Relaxed structures: C2/m As2Te3(100) on P63/mmc BaAgSb(0001)

2 cells of As2Te3(100) on 4 of BaAgSb(0001), with [010] along [01-10]; the film is strained by +4.3% and −3.3% in the plane and +0.1% along its normal. The learned potential PET-MAD placed the film on the substrate, for up to three pairs of terminations. DFT then relaxed up to 6 Å on each side of the interface, with the rest of the substrate held and the rest of the film rigid, and the same atoms of each slab alone.

The interface (20 Ag, 32 As, 20 Ba, 20 Sb and 48 Te atoms), relaxed in r2SCAN+rVV10:
140
Lattice="-7.2661 -4.1951 0 4.8441 -8.3902 0 0 0 67.2" pbc="T T F"
Ba 4.726 -8.455 7.458
Ba 2.304 -4.26 7.458
Sb -2.42 -9.786 9.245
Sb -4.843 -5.591 9.245
Ag -2.358 -6.955 9.285
Ag -4.78 -2.76 9.285
Sb 2.432 -9.781 9.484
Ag 2.377 -7.018 9.525
Sb 0.01 -5.586 9.484
Ag -0.045 -2.823 9.525
Ba -2.4 -12.571 11.705
Ba -4.822 -8.376 11.705
Ba -0.029 -8.404 11.651
Ba -2.451 -4.209 11.651
Ag -2.422 -9.789 13.992
Sb -2.422 -6.992 13.992
Sb 2.422 -6.992 13.992
Ag -4.844 -5.593 13.992
Ag 0 -5.593 13.992
Sb -4.844 -2.797 13.992
Sb 0 -2.797 13.992
Ag -2.422 -1.398 13.992
Ba 0 -8.39 16.294
Ba -2.422 -4.195 16.294
Ba 2.422 -4.195 16.294
Ba 0 0 16.294
Sb -2.422 -9.789 18.596
Ag -2.422 -6.992 18.596
Ag 2.422 -6.992 18.596
Sb -4.844 -5.593 18.596
Sb 0 -5.593 18.596
Ag -4.844 -2.797 18.596
Ag 0 -2.797 18.596
Sb -2.422 -1.398 18.596
Ba 0 -8.39 20.898
Ba -2.422 -4.195 20.898
Ba 2.422 -4.195 20.898
Ba 0 0 20.898
Ag -2.422 -9.789 23.2
Sb -2.422 -6.992 23.2
Sb 2.422 -6.992 23.2
Ag -4.844 -5.593 23.2
Ag 0 -5.593 23.2
Sb -4.844 -2.797 23.2
Sb 0 -2.797 23.2
Ag -2.422 -1.398 23.2
Ba -0.005 -8.388 25.504
Ba -2.418 -4.188 25.486
Ba -4.834 -8.396 25.562
Ba 4.829 -8.387 25.555
Ag -0.004 -11.181 27.78
Sb -2.408 -9.798 27.841
Sb 2.433 -9.748 27.841
Sb -4.844 -5.579 27.763
Sb -0.02 -5.612 27.76
Ag -2.452 -7.022 27.862
Ag 0.057 -2.775 27.913
Ag 2.458 -6.942 27.954
Ba -2.436 -4.134 29.894
Ba 0.004 -8.445 30.072
Te -3.072 -7.03 31.548
Te 0.65 -4.982 31.475
Te -6.685 -4.907 32.91
Te -3.145 -2.695 32.915
As -4.309 -9.183 32.984
As -0.733 -6.864 32.96
As -4.116 -5.237 34.028
As -0.382 -3.092 34.039
Te -1.529 -9.639 34.374
Te 2.091 -7.536 34.355
Te -5.009 -7.823 35.113
Te -1.395 -5.689 35.191
As -2.487 -12.179 35.388
As 1.114 -10.088 35.467
Te -4.696 -4.19 36.443
Te -1.021 -2.081 36.432
As -2.231 -8.506 36.638
As 1.408 -6.406 36.632
Te -3.316 -10.736 37.804
Te 0.317 -8.639 37.804
Te -5.351 -7.157 38.835
Te -1.718 -5.06 38.835
As -2.876 -7.29 40.025
As 0.757 -5.192 40.025
Te -5.161 -3.315 40.197
Te -1.528 -1.218 40.197
As -6.195 -5.731 41.293
As -2.562 -3.633 41.293
Te -3.661 -10.124 41.59
Te -0.028 -8.026 41.59
Te -3.478 -6.222 42.358
Te 0.155 -4.125 42.358
As -0.946 -10.619 42.651
As 2.687 -8.522 42.651
Te -6.822 -4.641 43.748
Te -3.189 -2.544 43.748
As -4.259 -9.055 43.921
As -0.626 -6.957 43.921
Te -1.786 -9.192 45.112
Te 1.847 -7.094 45.112
Te -3.821 -5.613 46.143
Te -0.188 -3.516 46.143
As -4.979 -7.843 47.333
As -1.345 -5.745 47.333
Te -2.419 -12.259 47.505
Te 1.214 -10.161 47.505
As -4.665 -4.186 48.601
As -1.032 -2.089 48.601
Te -2.131 -8.579 48.898
Te 1.502 -6.482 48.898
Te -5.581 -6.776 49.666
Te -1.947 -4.678 49.666
As -3.048 -11.173 49.959
As 0.585 -9.075 49.959
Te -5.291 -3.097 51.056
Te -1.658 -1 51.056
As -2.728 -7.51 51.228
As 0.905 -5.413 51.228
Te -3.888 -9.745 52.42
Te -0.255 -7.648 52.42
Te -5.923 -6.166 53.451
Te -2.29 -4.069 53.451
As -3.448 -6.299 54.641
As 0.185 -4.201 54.641
Te -0.91 -10.671 54.789
Te 2.723 -8.574 54.789
As -6.784 -4.698 55.896
As -3.151 -2.6 55.896
Te -4.238 -9.097 56.196
Te -0.605 -6.999 56.196
Te -4.077 -5.186 56.938
Te -0.444 -3.088 56.938
As -1.532 -9.609 57.257
As 2.101 -7.511 57.257
Te -2.558 -12.014 58.375
Te 1.075 -9.917 58.375
As -4.84 -8.052 58.525
As -1.207 -5.954 58.525
Te -2.374 -8.145 59.722
Te 1.259 -6.047 59.722

The strained slab of C2/m As2Te3(100) alone (32 As and 48 Te atoms), relaxed in r2SCAN+rVV10:
80
Lattice="-7.2661 -4.1951 0 4.8441 -8.3902 0 0 0 43.2" pbc="T T F"
Te -3.211 -6.729 7.535
Te 0.422 -4.631 7.535
As -4.365 -8.932 8.733
As -0.732 -6.834 8.733
Te -6.662 -4.947 8.88
Te -3.029 -2.85 8.88
As -4.058 -5.266 9.974
As -0.425 -3.169 9.974
Te -1.506 -9.68 10.271
Te 2.127 -7.582 10.271
Te -4.988 -7.844 11.045
Te -1.355 -5.747 11.045
As -2.455 -12.241 11.348
As 1.178 -10.143 11.348
Te -4.681 -4.18 12.438
Te -1.048 -2.083 12.437
As -2.163 -8.555 12.559
As 1.47 -6.458 12.559
Te -3.309 -10.764 13.784
Te 0.324 -8.666 13.784
Te -5.344 -7.185 14.815
Te -1.711 -5.087 14.815
As -2.869 -7.317 16.005
As 0.764 -5.22 16.005
Te -5.153 -3.343 16.177
Te -1.52 -1.245 16.177
As -6.188 -5.758 17.273
As -2.555 -3.661 17.273
Te -3.654 -10.151 17.57
Te -0.021 -8.054 17.57
Te -3.471 -6.25 18.338
Te 0.162 -4.152 18.338
As -0.938 -10.647 18.631
As 2.695 -8.549 18.631
Te -6.815 -4.669 19.728
Te -3.181 -2.571 19.728
As -4.251 -9.082 19.901
As -0.618 -6.985 19.901
Te -1.778 -9.219 21.092
Te 1.855 -7.122 21.092
Te -3.813 -5.641 22.123
Te -0.18 -3.543 22.123
As -4.971 -7.871 23.313
As -1.338 -5.773 23.313
Te -2.412 -12.286 23.485
Te 1.221 -10.189 23.485
As -4.657 -4.214 24.581
As -1.024 -2.116 24.581
Te -2.123 -8.607 24.878
Te 1.51 -6.509 24.878
Te -5.573 -6.803 25.646
Te -1.94 -4.706 25.646
As -3.041 -11.2 25.939
As 0.592 -9.103 25.939
Te -5.284 -3.125 27.036
Te -1.651 -1.027 27.036
As -2.721 -7.538 27.209
As 0.912 -5.44 27.209
Te -3.881 -9.773 28.4
Te -0.248 -7.675 28.4
Te -5.916 -6.194 29.431
Te -2.283 -4.096 29.431
As -3.441 -6.326 30.621
As 0.192 -4.229 30.621
Te -0.903 -10.699 30.769
Te 2.73 -8.601 30.769
As -6.777 -4.725 31.877
As -3.143 -2.628 31.877
Te -4.231 -9.124 32.176
Te -0.598 -7.027 32.176
Te -4.069 -5.213 32.918
Te -0.436 -3.115 32.918
As -1.524 -9.636 33.237
As 2.109 -7.539 33.237
Te -2.551 -12.042 34.355
Te 1.082 -9.944 34.355
As -4.833 -8.079 34.505
As -1.2 -5.982 34.505
Te -2.367 -8.172 35.702
Te 1.266 -6.075 35.702
